Relaxed point defects in Bi3NbO7 (C2221)

Each is one defect in a periodic cell, named by the atoms that it adds and removes. Nearby atoms may have rearranged, and its site needn't be the most stable one. Unless it was free, the lattice is the bulk crystal's, which may come from another functional.

One interstitial O atom (Bi18Nb6O43, charge -2), loosely relaxed in r2SCAN:
67
Lattice="3.9405 -5.4571 -7.6116 3.9405 5.4571 -7.6116 7.8811 0 7.6116" pbc="T T T"
Bi 7.519 0.022 -11.398
Nb 11.77 -0.014 -11.369
O 7.918 -1.221 -9.61
O 11.866 -0.623 -9.494
Bi 6.037 2.844 -9.471
O 7.929 1.533 -9.418
Bi 6.045 -2.753 -9.285
O 5.432 1.332 -7.952
O 10.212 1.229 -7.884
O 5.974 -4.445 -7.735
Bi 8.245 0.001 -7.709
Nb 11.872 -0.053 -7.583
Nb 4.062 -0.027 -7.619
O 5.48 -1.415 -7.252
O 10.207 -1.316 -7.331
O 6.3 4.077 -7.346
O 3.84 -3.836 -5.798
Bi 9.764 -2.815 -5.667
O 3.997 0.535 -5.7
O 11.826 0.556 -5.688
Bi 5.842 2.649 -5.742
Bi 6.009 -2.84 -5.639
O 7.886 -1.563 -5.582
Bi 9.943 2.691 -5.648
O 4 3.959 -5.6
O 7.879 1.403 -5.506
O 2.592 -1.425 -4.188
O 6.622 4.057 -4.223
O 10.497 -1.403 -4.143
O 5.514 -1.334 -4.088
O 13.497 -1.272 -4.093
O 9.505 4.189 -4.074
Bi 7.536 -0.015 -3.857
Nb 3.902 -0.069 -3.809
Nb 11.832 -0.013 -3.774
O 9.522 -4.175 -3.522
O 5.584 1.173 -3.47
O 13.454 1.23 -3.451
O 6.642 -4.021 -3.376
O 2.699 1.416 -3.447
O 10.643 1.445 -3.377
O 8.013 1.472 -1.972
O 11.802 -3.991 -1.858
Bi 10.03 -2.614 -1.857
O 3.912 -0.662 -1.893
O 11.868 -0.698 -1.892
Bi 9.813 2.795 -1.821
O 11.891 3.961 -1.819
Bi 5.799 -2.587 -1.727
Bi 5.961 2.532 -1.744
O 7.878 -1.516 -1.54
O 4.04 1.957 -0.776
O 9.212 -4.086 -0.338
O 10.49 1.326 -0.315
O 5.998 0.747 -0.227
Bi 0.162 -0.032 0.026
Bi 8.09 0.04 -0.026
Nb 3.949 0.06 0.004
O 10.452 -1.428 0.287
O 5.029 -1.639 0.385
O 9.143 3.958 0.429
O 7.764 -1.391 1.747
Bi 9.743 -2.812 1.831
O 3.979 0.621 1.883
Bi 9.992 2.587 2.039
O 7.924 1.64 2.237
Bi 7.519 0.081 3.845

One interstitial O atom (Bi18Nb6O43), loosely relaxed in r2SCAN:
67
Lattice="3.9405 -5.4571 -7.6116 3.9405 5.4571 -7.6116 7.8811 0 7.6116" pbc="T T T"
Bi 7.526 -0.027 -11.536
O 11.844 -0.58 -9.569
O 8.024 1.775 -9.635
Bi 6.004 2.892 -9.619
Bi 5.817 -2.579 -9.401
O 7.878 -1.571 -9.35
O 10.239 1.306 -7.958
O 5.277 1.456 -7.988
O 6.207 -4.143 -7.782
Nb 11.905 -0.002 -7.686
Nb 4.036 0.039 -7.618
Bi 8.229 -0.096 -7.525
O 6.115 4.214 -7.463
O 5.275 -1.416 -7.29
O 10.177 -1.211 -7.324
Bi 9.728 -2.834 -5.767
O 7.828 -1.554 -5.836
Bi 9.808 2.745 -5.778
O 7.992 4.123 -5.787
O 7.768 -4.447 -5.693
O 3.844 -4.086 -5.685
O 4.012 0.543 -5.673
O 11.817 0.622 -5.748
Bi 5.932 2.784 -5.742
O 3.965 3.958 -5.691
Bi 6.011 -2.871 -5.646
O 7.923 1.308 -5.596
O 2.613 -1.407 -4.18
O 10.525 -1.416 -4.177
O 13.451 -1.258 -4.13
Nb 7.855 5.312 -3.993
O 6.281 4.119 -3.932
O 9.576 4.166 -3.912
Nb 11.78 0.037 -3.85
O 5.519 -1.401 -3.706
Nb 3.839 0.032 -3.733
Bi 7.476 0.04 -3.742
O 9.497 -4.195 -3.579
O 6.584 -4.075 -3.48
O 5.55 1.246 -3.496
O 13.464 1.263 -3.535
O 2.617 1.493 -3.481
O 10.574 1.471 -3.444
Bi 9.964 -2.652 -2.007
O 7.927 1.472 -2.041
O 11.829 4.029 -1.976
O 11.792 -3.942 -1.899
Bi 5.926 -2.748 -1.939
O 7.759 -1.765 -1.941
O 11.842 -0.601 -1.914
Bi 5.97 2.798 -1.9
Bi 9.759 2.796 -1.86
O 3.685 -0.435 -1.838
O 9.241 -4.04 -0.381
O 5.246 1.3 -0.277
O 5.424 -1.529 -0.195
O 10.239 1.258 -0.25
Bi 0.305 0.03 -0.041
Nb 3.954 -0.09 0.123
Bi 8.278 -0.012 0.106
O 10.221 -1.278 0.305
O 9.162 4.028 0.377
Bi 9.695 -2.822 1.839
O 7.925 1.447 1.769
O 7.822 -1.439 1.865
Bi 9.99 2.624 1.961
Bi 7.522 0.004 3.854

One interstitial O atom (Bi18Nb6O43, charge -1, atomic moments summing to 0.9 μB), loosely relaxed in r2SCAN:
67
Lattice="3.9405 -5.4571 -7.6116 3.9405 5.4571 -7.6116 7.8811 0 7.6116" pbc="T T T"
Bi 7.533 -0.034 -11.518
O 11.846 -0.589 -9.564
O 7.943 1.624 -9.582
Bi 6.011 2.856 -9.622
Bi 5.828 -2.601 -9.409
O 7.861 -1.583 -9.393
O 5.247 1.456 -8.002
O 10.212 1.29 -7.922
O 6.239 -4.168 -7.84
Nb 11.877 0.005 -7.681
Nb 4.01 0.043 -7.609
Bi 8.248 -0.056 -7.549
O 6.154 4.212 -7.484
O 5.24 -1.414 -7.258
O 10.181 -1.223 -7.331
Bi 9.721 -2.844 -5.777
O 7.848 -1.549 -5.812
O 7.844 -4.468 -5.711
O 3.874 -4.072 -5.667
Bi 6.02 -2.847 -5.657
O 3.954 0.586 -5.684
O 11.821 0.627 -5.739
O 7.907 1.3 -5.659
Bi 5.931 2.793 -5.721
Bi 9.819 2.766 -5.732
O 3.949 3.948 -5.73
O 7.917 4.08 -5.728
O 2.629 -1.418 -4.186
O 10.504 -1.401 -4.172
O 13.435 -1.268 -4.12
O 5.539 -1.307 -3.967
Nb 7.819 5.326 -3.979
O 6.211 4.149 -3.918
O 9.583 4.185 -3.909
Bi 7.486 0.017 -3.793
Nb 11.771 0.033 -3.842
Nb 3.869 0.009 -3.749
O 9.497 -4.188 -3.57
O 6.613 -4.089 -3.492
O 5.556 1.267 -3.508
O 13.456 1.261 -3.547
O 2.643 1.471 -3.433
O 10.573 1.479 -3.429
Bi 9.951 -2.632 -2.009
O 7.842 -1.689 -1.98
O 7.92 1.475 -2.023
O 11.786 -3.962 -1.904
Bi 5.887 -2.707 -1.926
O 11.822 -0.585 -1.909
O 3.835 -0.544 -1.854
Bi 5.966 2.79 -1.9
O 11.821 4.034 -1.941
Bi 9.738 2.803 -1.841
O 9.197 -4.016 -0.39
O 5.228 1.343 -0.297
O 10.21 1.262 -0.242
Bi 0.336 0.028 -0.061
O 5.555 -1.39 -0.008
Nb 3.997 -0.122 0.149
Bi 8.242 -0.031 0.094
O 10.203 -1.283 0.287
O 9.14 4.027 0.391
Bi 9.703 -2.833 1.834
O 7.911 1.427 1.787
O 7.851 -1.475 1.887
Bi 9.976 2.614 1.955
Bi 7.517 0.017 3.878
